Relaxed surfaces of La3RhO7 (Cmcm)

Miller indices refer to the conventional cell with roughly a = 11.2 Å, b = 7.4 Å, c = 7.6 Å. A slab's termination, or an adsorbate's site, needn't be the most stable one. Unless it was free, the lattice is the bulk crystal's, which may come from another functional.

A (101) slab with O added as an adsorbate (18 La, 43 O and 6 Rh atoms, net moment 14 μB), relaxed in r2SCAN with the first 43 atoms held:
67
Lattice="7.3846 0 0 0 13.5838 0 0 0 25.09" pbc="T T F"
O 3.127 1.031 6.741
O 5.053 3.064 7.24
O 5.886 9.831 7.343
O 3.437 6.711 7.467
O 0.164 13.485 7.501
O 1.316 10.163 7.574
O 2.365 3.47 7.778
La 2.223 12.714 7.995
Rh 3.616 2.12 8.105
La 7.099 2.091 8.136
La 3.695 8.941 8.126
La 1.398 5.853 8.163
Rh 0.028 9.018 8.25
La 4.904 5.189 8.421
La 6.038 12.013 8.433
O 6.372 7.399 8.524
O 5.033 0.768 8.665
O 7.1 4.424 8.848
O 3.832 11.276 8.846
O 1.492 7.979 9.216
O 2.416 1.096 9.337
O 4.312 3.183 9.763
O 6.727 9.952 9.777
O 2.319 5.28 10.195
O 1.251 12.098 10.167
O 4.055 8.79 10.401
O 7.063 1.985 10.472
O 5.062 5.619 10.773
O 5.902 12.322 10.803
La 4.905 1.124 11.098
La 6.111 7.878 11.127
La 0 4.254 11.295
Rh 3.692 4.254 11.295
Rh 0 11.046 11.295
La 3.692 11.046 11.295
La 1.274 0.63 11.463
La 2.479 7.384 11.492
O 2.323 2.889 11.817
O 1.483 9.77 11.787
O 0.322 6.523 12.118
O 3.329 13.302 12.188
O 5.066 3.228 12.395
O 6.134 9.994 12.423
O 3.093 5.309 12.804
O 0.582 12.136 12.809
O 4.897 7.465 13.222
O 6.074 0.622 13.289
O 0.258 4.072 13.747
O 3.459 10.838 13.759
O 1.33 0.983 13.918
O 2.299 7.726 13.91
La 1.24 10.117 14.134
La 2.446 3.285 14.159
La 0.26 6.418 14.464
Rh 3.746 6.423 14.482
La 3.459 13.216 14.473
Rh 7.3 13.21 14.484
La 5.989 2.626 14.563
La 5.111 9.443 14.599
O 5.037 5.122 14.805
O 6.053 11.867 14.846
O 3.925 1.826 15.097
O 7.163 8.599 15.069
O 2.334 5.457 15.334
O 1.372 12.265 15.307
O 4.203 7.527 15.837
O 6.861 0.718 15.857

A (101) slab (18 La, 42 O and 6 Rh atoms, net moment 14 μB), relaxed in r2SCAN with the first 43 atoms held:
66
Lattice="7.3846 0 0 0 13.5838 0 0 0 25.09" pbc="T T F"
O 3.127 1.031 6.741
O 5.053 3.064 7.24
O 5.886 9.831 7.343
O 3.437 6.711 7.467
O 0.164 13.485 7.501
O 1.316 10.163 7.574
O 2.365 3.47 7.778
La 2.223 12.714 7.995
Rh 3.616 2.12 8.105
La 7.099 2.091 8.136
La 3.695 8.941 8.126
La 1.398 5.853 8.163
Rh 0.028 9.018 8.25
La 4.904 5.189 8.421
La 6.038 12.013 8.433
O 6.372 7.399 8.524
O 5.033 0.768 8.665
O 7.1 4.424 8.848
O 3.832 11.276 8.846
O 1.492 7.979 9.216
O 2.416 1.096 9.337
O 4.312 3.183 9.763
O 6.727 9.952 9.777
O 2.319 5.28 10.195
O 1.251 12.098 10.167
O 4.055 8.79 10.401
O 7.063 1.985 10.472
O 5.062 5.619 10.773
O 5.902 12.322 10.803
La 4.905 1.124 11.098
La 6.111 7.878 11.127
La 0 4.254 11.295
Rh 3.692 4.254 11.295
Rh 0 11.046 11.295
La 3.692 11.046 11.295
La 1.274 0.63 11.463
La 2.479 7.384 11.492
O 2.323 2.889 11.817
O 1.483 9.77 11.787
O 0.322 6.523 12.118
O 3.329 13.302 12.188
O 5.066 3.228 12.395
O 6.134 9.994 12.423
O 3.073 5.33 12.831
O 0.607 12.128 12.759
O 4.953 7.434 13.254
O 5.856 0.53 13.452
O 0.265 4.128 13.743
O 3.486 10.852 13.788
O 2.328 7.762 13.917
O 0.939 1.215 14.065
La 1.277 10.12 14.115
La 2.447 3.329 14.172
La 5.966 2.734 14.455
La 0.271 6.449 14.453
Rh 3.75 6.409 14.486
La 3.737 13.175 14.471
Rh 7.27 13.202 14.473
La 5.123 9.402 14.599
O 5.022 5.072 14.825
O 3.931 1.817 15.125
O 7.197 8.651 15.085
O 5.969 11.968 15.062
O 1.36 12.395 15.3
O 2.316 5.463 15.351
O 4.232 7.504 15.848

A (101) slab with OH added as an adsorbate (1 H, 18 La, 43 O and 6 Rh atoms, net moment 13 μB), relaxed in r2SCAN with the first 43 atoms held:
68
Lattice="7.3846 0 0 0 13.5838 0 0 0 25.09" pbc="T T F"
O 3.127 1.031 6.741
O 5.053 3.064 7.24
O 5.886 9.831 7.343
O 3.437 6.711 7.467
O 0.164 13.485 7.501
O 1.316 10.163 7.574
O 2.365 3.47 7.778
La 2.223 12.714 7.995
Rh 3.616 2.12 8.105
La 7.099 2.091 8.136
La 3.695 8.941 8.126
La 1.398 5.853 8.163
Rh 0.028 9.018 8.25
La 4.904 5.189 8.421
La 6.038 12.013 8.433
O 6.372 7.399 8.524
O 5.033 0.768 8.665
O 7.1 4.424 8.848
O 3.832 11.276 8.846
O 1.492 7.979 9.216
O 2.416 1.096 9.337
O 4.312 3.183 9.763
O 6.727 9.952 9.777
O 2.319 5.28 10.195
O 1.251 12.098 10.167
O 4.055 8.79 10.401
O 7.063 1.985 10.472
O 5.062 5.619 10.773
O 5.902 12.322 10.803
La 4.905 1.124 11.098
La 6.111 7.878 11.127
La 0 4.254 11.295
Rh 3.692 4.254 11.295
Rh 0 11.046 11.295
La 3.692 11.046 11.295
La 1.274 0.63 11.463
La 2.479 7.384 11.492
O 2.323 2.889 11.817
O 1.483 9.77 11.787
O 0.322 6.523 12.118
O 3.329 13.302 12.188
O 5.066 3.228 12.395
O 6.134 9.994 12.423
O 3.085 5.317 12.808
O 0.624 12.141 12.807
O 4.923 7.445 13.232
O 5.994 0.617 13.323
O 3.495 10.829 13.75
O 0.254 4.063 13.755
O 1.26 0.988 13.92
O 2.319 7.732 13.915
La 2.454 3.301 14.155
La 1.276 10.13 14.163
Rh 7.34 13.147 14.385
La 0.266 6.419 14.459
Rh 3.75 6.412 14.485
La 3.511 13.207 14.471
La 5.994 2.604 14.566
La 5.122 9.412 14.596
O 5.023 5.097 14.808
O 6.106 11.853 14.844
O 3.9 1.829 15.117
O 7.183 8.604 15.073
O 2.328 5.458 15.339
O 1.448 12.27 15.329
O 4.22 7.509 15.845
O 6.864 0.694 15.986
H 0.124 0.414 16.645

A (101) slab (18 La, 42 O and 6 Rh atoms, net moment 12 μB), relaxed in r2SCAN with the first 43 atoms held:
66
Lattice="7.3846 0 0 0 13.5838 0 0 0 25.09" pbc="T T F"
O 3.127 1.031 6.741
O 5.053 3.064 7.24
O 5.886 9.831 7.343
O 3.437 6.711 7.467
O 0.164 13.485 7.501
O 1.316 10.163 7.574
O 2.365 3.47 7.778
La 2.223 12.714 7.995
Rh 3.616 2.12 8.105
La 7.099 2.091 8.136
La 3.695 8.941 8.126
La 1.398 5.853 8.163
Rh 0.028 9.018 8.25
La 4.904 5.189 8.421
La 6.038 12.013 8.433
O 6.372 7.399 8.524
O 5.033 0.768 8.665
O 7.1 4.424 8.848
O 3.832 11.276 8.846
O 1.492 7.979 9.216
O 2.416 1.096 9.337
O 4.312 3.183 9.763
O 6.727 9.952 9.777
O 2.319 5.28 10.195
O 1.251 12.098 10.167
O 4.055 8.79 10.401
O 7.063 1.985 10.472
O 5.062 5.619 10.773
O 5.902 12.322 10.803
La 4.905 1.124 11.098
La 6.111 7.878 11.127
La 0 4.254 11.295
Rh 3.692 4.254 11.295
Rh 0 11.046 11.295
La 3.692 11.046 11.295
La 1.274 0.63 11.463
La 2.479 7.384 11.492
O 2.323 2.889 11.817
O 1.483 9.77 11.787
O 0.322 6.523 12.118
O 3.329 13.302 12.188
O 5.066 3.228 12.395
O 6.134 9.994 12.423
O 3.071 5.326 12.829
O 0.658 12.139 12.812
O 4.967 7.414 13.255
O 5.899 0.531 13.37
O 0.286 4.08 13.743
O 3.551 10.819 13.742
O 2.349 7.74 13.924
O 1.029 1.094 14.068
La 2.482 3.319 14.167
La 1.345 10.076 14.153
Rh 7.355 13.07 14.341
La 5.987 2.654 14.427
La 0.289 6.419 14.457
Rh 3.77 6.389 14.485
La 3.679 13.152 14.462
La 5.164 9.384 14.595
O 5.023 5.042 14.811
O 6.061 11.932 15.015
O 3.948 1.799 15.123
O 7.223 8.606 15.089
O 1.493 12.253 15.25
O 2.335 5.444 15.352
O 4.252 7.483 15.847

A (101) slab (18 La, 42 O and 6 Rh atoms, net moment 12 μB), relaxed in HSE06+D4 with the first 43 atoms held:
66
Lattice="7.3846 0 0 0 13.5838 0 0 0 25.09" pbc="T T F"
O 3.127 1.031 6.741
O 5.053 3.064 7.24
O 5.886 9.831 7.343
O 3.437 6.711 7.467
O 0.164 13.485 7.501
O 1.316 10.163 7.574
O 2.365 3.47 7.778
La 2.223 12.714 7.995
Rh 3.616 2.12 8.105
La 7.099 2.091 8.136
La 3.695 8.941 8.126
La 1.398 5.853 8.163
Rh 0.028 9.018 8.25
La 4.904 5.189 8.421
La 6.038 12.013 8.433
O 6.372 7.399 8.524
O 5.033 0.768 8.665
O 7.1 4.424 8.848
O 3.832 11.276 8.846
O 1.492 7.979 9.216
O 2.416 1.096 9.337
O 4.312 3.183 9.763
O 6.727 9.952 9.777
O 2.319 5.28 10.195
O 1.251 12.098 10.167
O 4.055 8.79 10.401
O 7.063 1.985 10.472
O 5.062 5.619 10.773
O 5.902 12.322 10.803
La 4.905 1.124 11.098
La 6.111 7.878 11.127
La 0 4.254 11.295
Rh 3.692 4.254 11.295
Rh 0 11.046 11.295
La 3.692 11.046 11.295
La 1.274 0.63 11.463
La 2.479 7.384 11.492
O 2.323 2.889 11.817
O 1.483 9.77 11.787
O 0.322 6.523 12.118
O 3.329 13.302 12.188
O 5.066 3.228 12.395
O 6.134 9.994 12.423
O 3.071 5.329 12.815
O 0.668 12.152 12.801
O 4.915 7.441 13.193
O 5.885 0.512 13.352
O 0.265 4.088 13.729
O 3.564 10.817 13.725
O 2.346 7.728 13.899
O 0.965 1.1 14.034
La 2.455 3.324 14.132
La 1.364 10.079 14.124
Rh 7.353 13.067 14.299
La 5.977 2.631 14.361
La 0.345 6.426 14.423
Rh 3.765 6.391 14.439
La 3.687 13.158 14.425
La 5.174 9.366 14.525
O 4.998 5.088 14.776
O 7.227 8.615 15.026
O 6.092 11.951 14.974
O 3.932 1.802 15.061
O 1.488 12.273 15.188
O 2.343 5.443 15.307
O 4.242 7.469 15.778

A (101) slab with O added as an adsorbate (18 La, 43 O and 6 Rh atoms, net moment 14 μB), relaxed in HSE06+D4 with the first 43 atoms held:
67
Lattice="7.3846 0 0 0 13.5838 0 0 0 25.09" pbc="T T F"
O 3.127 1.031 6.741
O 5.053 3.064 7.24
O 5.886 9.831 7.343
O 3.437 6.711 7.467
O 0.164 13.485 7.501
O 1.316 10.163 7.574
O 2.365 3.47 7.778
La 2.223 12.714 7.995
Rh 3.616 2.12 8.105
La 7.099 2.091 8.136
La 3.695 8.941 8.126
La 1.398 5.853 8.163
Rh 0.028 9.018 8.25
La 4.904 5.189 8.421
La 6.038 12.013 8.433
O 6.372 7.399 8.524
O 5.033 0.768 8.665
O 7.1 4.424 8.848
O 3.832 11.276 8.846
O 1.492 7.979 9.216
O 2.416 1.096 9.337
O 4.312 3.183 9.763
O 6.727 9.952 9.777
O 2.319 5.28 10.195
O 1.251 12.098 10.167
O 4.055 8.79 10.401
O 7.063 1.985 10.472
O 5.062 5.619 10.773
O 5.902 12.322 10.803
La 4.905 1.124 11.098
La 6.111 7.878 11.127
La 0 4.254 11.295
Rh 3.692 4.254 11.295
Rh 0 11.046 11.295
La 3.692 11.046 11.295
La 1.274 0.63 11.463
La 2.479 7.384 11.492
O 2.323 2.889 11.817
O 1.483 9.77 11.787
O 0.322 6.523 12.118
O 3.329 13.302 12.188
O 5.066 3.228 12.395
O 6.134 9.994 12.423
O 3.162 5.261 12.75
O 0.617 12.163 12.814
O 6.156 0.666 13.212
O 4.841 7.483 13.169
O 0.249 4.065 13.715
O 3.471 10.841 13.747
O 1.357 0.984 13.91
O 2.299 7.676 13.873
La 2.42 3.248 14.145
La 1.246 10.144 14.089
La 0.302 6.425 14.444
La 3.388 13.213 14.446
Rh 7.322 13.202 14.427
La 5.998 2.587 14.505
Rh 3.752 6.447 14.458
La 5.143 9.459 14.513
O 5.027 5.178 14.768
O 6.093 11.893 14.787
O 3.932 1.83 15.039
O 7.175 8.59 15.002
O 2.352 5.438 15.268
O 1.375 12.257 15.285
O 6.868 0.689 15.783
O 4.186 7.535 15.777

A (101) slab with OH added as an adsorbate (1 H, 18 La, 43 O and 6 Rh atoms, net moment 13 μB), relaxed in HSE06+D4 with the first 43 atoms held:
68
Lattice="7.3846 0 0 0 13.5838 0 0 0 25.09" pbc="T T F"
O 3.127 1.031 6.741
O 5.053 3.064 7.24
O 5.886 9.831 7.343
O 3.437 6.711 7.467
O 0.164 13.485 7.501
O 1.316 10.163 7.574
O 2.365 3.47 7.778
La 2.223 12.714 7.995
Rh 3.616 2.12 8.105
La 7.099 2.091 8.136
La 3.695 8.941 8.126
La 1.398 5.853 8.163
Rh 0.028 9.018 8.25
La 4.904 5.189 8.421
La 6.038 12.013 8.433
O 6.372 7.399 8.524
O 5.033 0.768 8.665
O 7.1 4.424 8.848
O 3.832 11.276 8.846
O 1.492 7.979 9.216
O 2.416 1.096 9.337
O 4.312 3.183 9.763
O 6.727 9.952 9.777
O 2.319 5.28 10.195
O 1.251 12.098 10.167
O 4.055 8.79 10.401
O 7.063 1.985 10.472
O 5.062 5.619 10.773
O 5.902 12.322 10.803
La 4.905 1.124 11.098
La 6.111 7.878 11.127
La 0 4.254 11.295
Rh 3.692 4.254 11.295
Rh 0 11.046 11.295
La 3.692 11.046 11.295
La 1.274 0.63 11.463
La 2.479 7.384 11.492
O 2.323 2.889 11.817
O 1.483 9.77 11.787
O 0.322 6.523 12.118
O 3.329 13.302 12.188
O 5.066 3.228 12.395
O 6.134 9.994 12.423
O 3.155 5.267 12.75
O 0.66 12.145 12.805
O 6.114 0.674 13.209
O 4.859 7.471 13.175
O 0.248 4.057 13.721
O 3.494 10.826 13.74
O 1.324 0.972 13.908
O 2.308 7.677 13.876
La 2.428 3.25 14.142
La 1.282 10.138 14.113
Rh 7.353 13.156 14.347
La 0.307 6.419 14.44
La 3.404 13.205 14.447
La 6.012 2.546 14.518
Rh 3.753 6.437 14.457
La 5.154 9.437 14.51
O 5.015 5.159 14.77
O 6.102 11.939 14.785
O 7.187 8.589 15.012
O 3.915 1.83 15.055
O 2.349 5.437 15.271
O 1.421 12.252 15.309
O 4.196 7.523 15.779
O 6.903 0.73 15.935
H 0.102 0.39 16.616
